Relaxed crystal structures

CaPb2I6 (R-3m), relaxed in rev-vdW-DF2:
{"group": "R-3m", "cell": {"a": 4.532, "c": 63.336}, "sites": [["Ca", "3a", 0, 0, 0], ["Pb", "6c", 0, 0, 0.444], ["I", "6c", 0, 0, 0.0804], ["I", "6c", 0, 0, 0.1923], ["I", "6c", 0, 0, 0.3058]]}

PbI2 (P-3m1), relaxed in rev-vdW-DF2:
{"group": "P-3m1", "cell": {"a": 4.574, "c": 7.026}, "sites": [["Pb", "1a", 0, 0, 0], ["I", "2d", "1/3", "2/3", 0.27]]}

Ca2Pb (Pnma), relaxed in rev-vdW-DF2:
{"group": "Pnma", "cell": {"a": 7.634, "b": 5.179, "c": 9.569}, "sites": [["Ca", "4c", 0.6712, 0.25, 0.0724], ["Ca", "4c", 0.5196, 0.25, 0.696], ["Pb", "4c", 0.2433, 0.25, 0.1032]]}

Ca4PbI4 (C2/m), relaxed in rev-vdW-DF2:
{"group": "C2/m", "cell": {"a": 15.133, "b": 4.492, "c": 10.281, "beta": 102.67}, "sites": [["Pb", "2a", 0, 0, 0], ["Ca", "4i", 0.3655, 0, 0.9046], ["Ca", "4i", 0.9594, 0, 0.2706], ["I", "4i", 0.2983, 0, 0.1943], ["I", "4i", 0.6006, 0, 0.3991]]}

CaPb2I6 (I-4m2), relaxed in rev-vdW-DF2:
{"group": "I-4m2", "cell": {"a": 6.325, "c": 21.355}, "sites": [["Ca", "2a", 0, 0, 0], ["Pb", "4f", 0, 0.5, 0.1457], ["I", "4f", 0, 0.5, 0.0018], ["I", "4e", 0, 0, 0.1426], ["I", "4e", 0, 0, 0.3423]]}

Ca2PbI6 (P-31m), relaxed in rev-vdW-DF2:
{"group": "P-31m", "cell": {"a": 7.812, "c": 6.96}, "sites": [["Pb", "1a", 0, 0, 0], ["Ca", "2c", "1/3", "2/3", 0], ["I", "6k", 0.3444, 0, 0.2591]]}

PbI2 (Pmmn), relaxed in rev-vdW-DF2:
{"group": "Pmmn", "origin": 1, "cell": {"a": 4.527, "b": 6.483, "c": 8.882}, "sites": [["Pb", "2a", 0, 0, 0.1663], ["I", "2b", 0, 0.5, 0.1238], ["I", "2b", 0, 0.5, 0.5965]]}
